Relaxed crystal structures

PbFe2O4 (Pnma), relaxed in r2SCAN+U:
{"group": "Pnma", "cell": {"a": 9.58, "b": 3.071, "c": 11.093}, "sites": [["Pb", "4c", 0.7538, 0.25, 0.6452], ["Fe", "4c", 0.4189, 0.25, 0.1084], ["Fe", "4c", 0.429, 0.25, 0.6123], ["O", "4c", 0.2076, 0.25, 0.1382], ["O", "4c", 0.1084, 0.25, 0.4832], ["O", "4c", 0.5234, 0.25, 0.7812], ["O", "4c", 0.4277, 0.25, 0.4306]]}

Bi3Fe5O12 (R3c), relaxed in r2SCAN+U:
{"group": "R3c", "cell": {"a": 10.927, "c": 13.803}, "sites": [["Fe", "6a", 0, 0, 0.012], ["Bi", "18b", 0.4987, -0.003, -0.0046], ["Fe", "6a", 0, 0, 0.2201], ["Fe", "18b", 0.5037, -0.0002, 0.2222], ["O", "18b", 0.8161, 0.9929, 0.9558], ["O", "18b", 0.2959, 1.0001, 0.9584], ["O", "18b", 0.7868, 0.4872, 0.9525], ["O", "18b", 0.2747, 0.4828, 0.9505]]}

TlFeO2 (R3m), relaxed in r2SCAN+U:
{"group": "R3m", "cell": {"a": 3.123, "c": 19.248}, "sites": [["Tl", "3a", 0, 0, 0.008], ["Fe", "3a", 0, 0, 0.5042], ["O", "3a", 0, 0, 0.2205], ["O", "3a", 0, 0, 0.7814]]}

Fe3WO6 (P1), relaxed in r2SCAN+U:
{"group": "P1", "cell": {"a": 5.204, "b": 5.244, "c": 5.451, "alpha": 91.35, "beta": 115.87, "gamma": 119.59}, "sites": [["Fe", "1a", 0, 0, 0], ["Fe", "1a", 0.002, 0.4934, 0.515], ["Fe", "1a", 0.5748, 0.2853, 0.865], ["W", "1a", 0.5884, 0.7987, 0.3843], ["O", "1a", 0.0654, 0.162, 0.6691], ["O", "1a", 0.1467, 0.4373, 0.2041], ["O", "1a", 0.4867, 0.0487, 0.1858], ["O", "1a", 0.4907, 0.9006, 0.6703], ["O", "1a", 0.7567, 0.7014, 0.1775], ["O", "1a", 0.7633, 0.5883, 0.6593]]}

Fe2WO5 (Cc), relaxed in r2SCAN+U:
{"group": "Cc", "cell": {"a": 10.43, "b": 5.269, "c": 7.166, "beta": 110.89}, "sites": [["W", "4a", 0.125, 0.5013, 0.21], ["Fe", "4a", 0.857, 0.502, 0.7466], ["Fe", "4a", -0.005, -0.0127, -0.0362], ["O", "4a", 0.0159, 0.2002, 0.217], ["O", "4a", 0.1021, 0.6525, 0.4308], ["O", "4a", 0.9278, 0.629, 0.0348], ["O", "4a", 0.1817, 0.7961, 0.1273], ["O", "4a", 0.2922, 0.3553, 0.3112]]}

Fe4W2O9 (Cc), relaxed in r2SCAN+U:
{"group": "Cc", "cell": {"a": 8.971, "b": 5.311, "c": 14.222, "beta": 92.89}, "sites": [["Fe", "4a", 0, 0.001, 0], ["Fe", "4a", 0.0032, 0.0044, 0.2925], ["Fe", "4a", 0.1708, 0.4882, 0.8267], ["Fe", "4a", 0.1787, 0.4974, 0.6195], ["W", "4a", 0.3366, 0.0092, 0.1643], ["W", "4a", 0.3408, 0.0051, 0.4539], ["O", "4a", 0.0192, 0.3598, 0.7269], ["O", "4a", 0.1536, 0.1203, 0.8944], ["O", "4a", 0.1911, 0.1705, 0.2235], ["O", "4a", 0.2027, 0.139, 0.5568], ["O", "4a", 0.3346, 0.329, 0.7202], ["O", "4a", 0.3386, 0.3376, 0.3963], ["O", "4a", 0.3432, 0.2832, 0.0577], ["O", "4a", 0.4845, 0.1397, 0.5631], ["O", "4a", 0.4874, 0.1572, 0.8961]]}

Fe5Ti2WO12 (P1), relaxed in r2SCAN+U:
{"group": "P1", "cell": {"a": 5.134, "b": 5.151, "c": 9.761, "alpha": 76.43, "beta": 74.94, "gamma": 60.15}, "sites": [["Fe", "1a", 0, 0, 0], ["Fe", "1a", 0.1117, 0.1232, 0.6816], ["Fe", "1a", 0.2544, 0.2525, 0.266], ["Fe", "1a", 0.5084, 0.5084, 0.504], ["Fe", "1a", 0.7632, 0.7682, 0.7435], ["Ti", "1a", 0.6061, 0.6076, 0.1918], ["Ti", "1a", 0.8596, 0.8633, 0.4436], ["W", "1a", 0.3662, 0.3531, 0.9452], ["O", "1a", 0.0739, 0.7234, 0.8572], ["O", "1a", 0.1145, 0.5309, 0.5842], ["O", "1a", 0.2568, 0.8328, 0.3418], ["O", "1a", 0.3416, 0.5932, 0.0964], ["O", "1a", 0.3565, 0.0829, 0.8385], ["O", "1a", 0.5234, 0.8126, 0.5791], ["O", "1a", 0.5876, 0.9803, 0.0965], ["O", "1a", 0.6053, 0.2388, 0.3411], ["O", "1a", 0.7132, 0.3654, 0.8471], ["O", "1a", 0.8158, 0.128, 0.5809], ["O", "1a", 0.8553, 0.5884, 0.3367], ["O", "1a", 0.9894, 0.3299, 0.0888]]}
